CaCd7O8 (P3m1)

This crystal was derived from CaZn7O8 (P3m1; itself a constructed crystal) by replacing Zn by Cd.

Method
Our DFT code relaxed the cell in PBEsol, with our DFT code's soft PAW datasets, plane waves to 420 eV, Gaussian smearing of 0.02 eV. That geometry also served for G0W0@HSE06 (VASP) and the hybrid r2SCANh+SOC (our DFT code).

Computing times, on virtual CPUs of a shared AMD EPYC server
Method | k-points | One run
PBEsol (our DFT code) | 4×4×5 | 58 s on 1 CPU
r2SCAN (our DFT code) | 4×4×5 | 44 s on 1 CPU
HSE06 (VASP) | 2×2×3 | not given
r2SCANh+SOC (our DFT code) | 2×2×3 | 4 min on 6 CPUs
G0W0@HSE06 (VASP) | 2×2×2 | not given
evGW0@r2SCAN (VASP) | 2×2×2 | not given
One run is the wall time to compute the 16-atom cell from scratch, at fixed geometry with those k-points, plus any analysis of its bands, orbitals and charges, which differs between methods.

The G0W0@HSE06 gap is rough, as its basis and k-mesh aren't fully converged. r2SCANh is a global hybrid on r2SCAN.

Structure
data_CaCd7O8
_symmetry_space_group_name_H-M 'P3m1'
_symmetry_Int_Tables_number 156
_cell_length_a 7.292
_cell_length_b 7.292
_cell_length_c 5.623
_cell_angle_alpha 90
_cell_angle_beta 90
_cell_angle_gamma 120
loop_
_atom_site_label
_atom_site_fract_x
_atom_site_fract_y
_atom_site_fract_z
O1 0 0 0.3936
O2 0.3333 0.6667 0.884
O3 0.0004 0.5002 0.3826
O4 0.3361 0.1681 0.8844
Ca1 0 0 0.9943
Cd1 0.3333 0.6667 0.4894
Cd2 0.5007 0.0014 0.9882
Cd3 0.336 0.168 0.4928

Stability
At 0 K, PBEsol finds no imaginary vibration at the zone centre.

Properties
Band gap (eV): PBEsol gives 0.22, G0W0@HSE06 gives 1.67, r2SCANh+SOC gives 1.33
Formation energy (eV/atom): PBEsol gives −1.254
Volume per atom (Å³): PBEsol gives 16.18
Bulk modulus (GPa): PBEsol gives 96
Shear modulus (GPa): PBEsol gives 16
Debye temperature from elasticity (K): PBEsol gives 214

The PBEsol gap is so narrow that the bands may be crossed or inverted. The self-consistent evGW0@r2SCAN in the program VASP gives a band gap of 1.09 eV. Local-orbital vdW-DF2 in the program SIESTA disagrees on the volume per atom, giving 18.12 Å³.